Relaxed structures: R-3m AgScO2(0001) on R-3c LaAlO3(0001)

6 cells of AgScO2(0001) on 2 of LaAlO3(0001), with [1-100] along [2-1-10]; the film is strained by −3.5% and −3.5% in the plane and +1.6% along its normal. The learned potential PET-MAD placed the film on the substrate, for up to three pairs of terminations. DFT then relaxed up to 6 Å on each side of the interface, with the rest of the substrate held and the rest of the film rigid, and the same atoms of each slab alone.

The interface (18 Ag, 18 Al, 18 La, 90 O and 18 Sc atoms), relaxed in r2SCAN+rVV10:
162
Lattice="-2.6748 4.6329 0 -8.0244 -4.6329 0 0 0 51.84" pbc="T T F"
O -5.95 2.6 6.52
La -5.327 -2.929 6.781
O -6.594 -0.942 6.945
O -9.304 -0.268 7.084
Al -8.057 -1.295 7.962
Al -5.385 3.041 8.059
O -6.782 -2.535 8.919
O -9.333 -2.216 8.944
La -10.658 -0.005 8.938
O -2.523 -0.035 8.857
O -4.114 2.171 8.914
O -4.148 -2.184 8.981
La -5.385 -0.006 9.025
O -7.773 -0.012 9.193
Al -2.652 1.532 9.912
Al -5.378 -3.07 10.104
O -5.556 -1.486 11.107
O -3.944 0.643 11.097
O -1.303 0.866 11.137
O -2.798 3.088 11.098
La -8.071 -1.582 11.154
La -2.634 -1.514 11.196
O -9.307 0.681 11.182
O -6.605 1.007 11.21
Al -5.362 0.017 12.227
Al 0 0.002 12.218
O -7.874 -3.089 13.316
La -5.35 -3.089 13.316
O -9.437 -0.902 13.316
O -4.087 -0.902 13.316
O -6.762 -0.642 13.316
O -1.413 -0.642 13.316
O -5.199 1.544 13.316
La -2.675 1.544 13.316
Al -8.024 -1.544 14.405
Al -2.675 -1.544 14.405
O -6.612 -2.186 15.494
O -8.175 0 15.494
La -5.35 0 15.494
O -2.825 0 15.494
La 0 0 15.494
O -6.612 2.186 15.494
O -1.262 2.186 15.494
O -3.937 2.447 15.494
Al -5.35 -3.089 16.583
Al -2.675 1.544 16.583
O -6.762 -3.73 17.672
La -8.024 -1.544 17.672
O -5.199 -1.544 17.672
La -2.675 -1.544 17.672
O -6.762 0.642 17.672
O -1.413 0.642 17.672
O -4.087 0.902 17.672
O -2.524 3.089 17.672
Al -5.35 0 18.761
Al 0 0 18.761
O -8.175 -3.089 19.85
La -5.35 -3.089 19.85
O -6.612 -0.902 19.85
O -9.287 -0.642 19.85
O -3.937 -0.642 19.85
O -5.5 1.544 19.85
La -2.675 1.544 19.85
O -3.937 3.73 19.85
Al -5.338 3.07 20.949
Al -8.024 -1.553 20.951
La -7.992 -4.608 22.013
O -6.733 -2.434 22.041
La -5.368 -0.013 21.969
O -4.085 2.094 21.956
O -1.393 2.404 21.993
O -4.095 -2.19 22.068
O -2.48 -0.052 22.062
O -7.891 -0.016 22.105
Al -2.654 1.526 23.109
Al -5.372 -3.081 23.26
O -2.888 3.12 23.963
La -8.091 -1.585 24.197
La -2.611 -1.473 24.179
O -3.917 0.646 24.153
O -1.21 0.949 24.212
O -5.547 -1.501 24.289
O -9.375 0.672 24.276
O -6.595 0.975 24.298
Al -5.31 0.061 25.037
Al -2.705 4.385 25.2
O -9.471 -1.228 26.152
O -1.507 -0.642 26.223
O -4.849 0.251 26.68
La -2.544 1.386 27.212
Ag -5.923 -1.648 27.408
Ag -8.25 -0.034 27.422
Ag -5.96 2.036 27.415
O -6.769 -2.894 29.076
O -4.127 -1.408 29.136
O -6.864 0.212 29.135
O -1.564 0.295 29.127
O -4.03 1.736 29.136
O -9.55 -1.484 29.161
Sc -10.397 0.168 30.02
Sc -5.024 0.181 30.111
Sc -7.738 -1.385 30.191
Sc -2.341 -1.347 30.158
Sc -7.711 1.722 30.354
Sc -2.352 1.743 30.49
O -8.514 -2.943 31.297
O -5.941 -1.322 31.271
O -8.655 0.148 31.262
O -3.3 0.124 31.299
O -5.872 1.713 31.269
O -3.281 3.366 31.292
Ag -8.601 -2.901 33.353
Ag -5.926 -1.357 33.353
Ag -8.601 0.187 33.353
Ag -3.251 0.187 33.353
Ag -5.926 1.731 33.353
Ag -3.251 3.276 33.353
O -8.602 -2.901 35.426
O -5.927 -1.356 35.426
O -8.602 0.188 35.426
O -3.252 0.188 35.426
O -5.927 1.732 35.426
O -3.252 3.277 35.426
Sc -6.819 -2.901 36.499
Sc -9.493 -1.357 36.499
Sc -4.144 -1.357 36.499
Sc -6.819 0.187 36.499
Sc -1.469 0.187 36.499
Sc -4.144 1.732 36.499
O -7.71 -4.446 37.572
O -5.036 -2.902 37.572
O -7.71 -1.358 37.572
O -2.361 -1.358 37.572
O -5.036 0.187 37.572
O -2.361 1.731 37.572
Ag -7.709 -4.446 39.645
Ag -5.034 -2.901 39.645
Ag -7.709 -1.357 39.645
Ag -2.36 -1.357 39.645
Ag -5.034 0.187 39.645
Ag -2.36 1.731 39.645
O -7.732 -1.324 41.697
O -10.375 0.166 41.711
O -5.057 0.22 41.697
O -7.7 1.711 41.711
O -2.383 1.765 41.697
O -5.026 3.255 41.711
Sc -8.6 -2.908 42.713
Sc -5.925 -1.364 42.713
Sc -3.251 0.18 42.713
Sc -8.615 0.206 42.839
Sc -5.94 1.75 42.839
Sc -3.265 3.295 42.839
O -6.834 -2.881 43.811
O -4.159 -1.337 43.811
O -1.484 0.207 43.811
O -9.487 -1.37 43.881
O -6.812 0.175 43.881
O -4.137 1.719 43.881
Ag -7.654 -1.455 45.362
Ag -4.979 0.09 45.362
Ag -2.304 1.634 45.362

The strained slab of R-3m AgScO2(0001) alone (18 Ag, 36 O and 18 Sc atoms), relaxed in r2SCAN+rVV10:
72
Lattice="-2.6748 4.6329 0 -8.0244 -4.6329 0 0 0 32" pbc="T T F"
Ag -8.656 0.324 7.111
Ag -5.981 1.869 7.111
Ag -3.306 3.413 7.111
O -9.492 -1.316 8.579
O -6.817 0.229 8.579
O -4.142 1.773 8.579
O -6.787 -2.913 8.677
O -4.112 -1.368 8.677
O -1.437 0.176 8.677
Sc -7.685 -1.358 9.628
Sc -5.01 0.187 9.628
Sc -2.335 1.731 9.628
Sc -7.702 -4.416 9.802
Sc -5.027 -2.872 9.802
Sc -2.352 -1.328 9.802
O -8.605 -2.852 10.773
O -5.93 -1.308 10.773
O -8.563 0.164 10.794
O -3.256 0.237 10.773
O -5.888 1.708 10.794
O -3.213 3.253 10.794
Ag -8.586 -2.887 12.856
Ag -5.911 -1.343 12.856
Ag -8.586 0.201 12.856
Ag -3.236 0.201 12.856
Ag -5.911 1.746 12.856
Ag -3.236 3.29 12.856
O -8.587 -2.886 14.929
O -5.912 -1.342 14.929
O -8.587 0.202 14.929
O -3.237 0.202 14.929
O -5.912 1.747 14.929
O -3.237 3.291 14.929
Sc -6.804 -2.887 16.001
Sc -9.478 -1.343 16.001
Sc -4.129 -1.343 16.001
Sc -6.804 0.202 16.001
Sc -1.454 0.202 16.001
Sc -4.129 1.746 16.001
O -7.695 -4.432 17.074
O -5.021 -2.888 17.074
O -7.696 -1.343 17.074
O -2.346 -1.343 17.074
O -5.021 0.201 17.074
O -2.346 1.745 17.074
Ag -7.694 -4.431 19.148
Ag -5.019 -2.887 19.148
Ag -7.694 -1.343 19.148
Ag -2.345 -1.343 19.148
Ag -5.019 0.201 19.148
Ag -2.345 1.746 19.148
O -7.717 -1.31 21.2
O -10.36 0.181 21.214
O -5.043 0.235 21.2
O -7.686 1.725 21.214
O -2.368 1.779 21.2
O -5.011 3.269 21.214
Sc -8.585 -2.894 22.216
Sc -5.911 -1.35 22.216
Sc -3.236 0.195 22.216
Sc -8.6 0.22 22.342
Sc -5.925 1.765 22.342
Sc -3.25 3.309 22.342
O -6.819 -2.867 23.313
O -4.144 -1.323 23.313
O -1.47 0.222 23.313
O -9.472 -1.355 23.384
O -6.797 0.189 23.384
O -4.122 1.733 23.384
Ag -7.639 -1.44 24.865
Ag -4.964 0.104 24.865
Ag -2.289 1.648 24.865
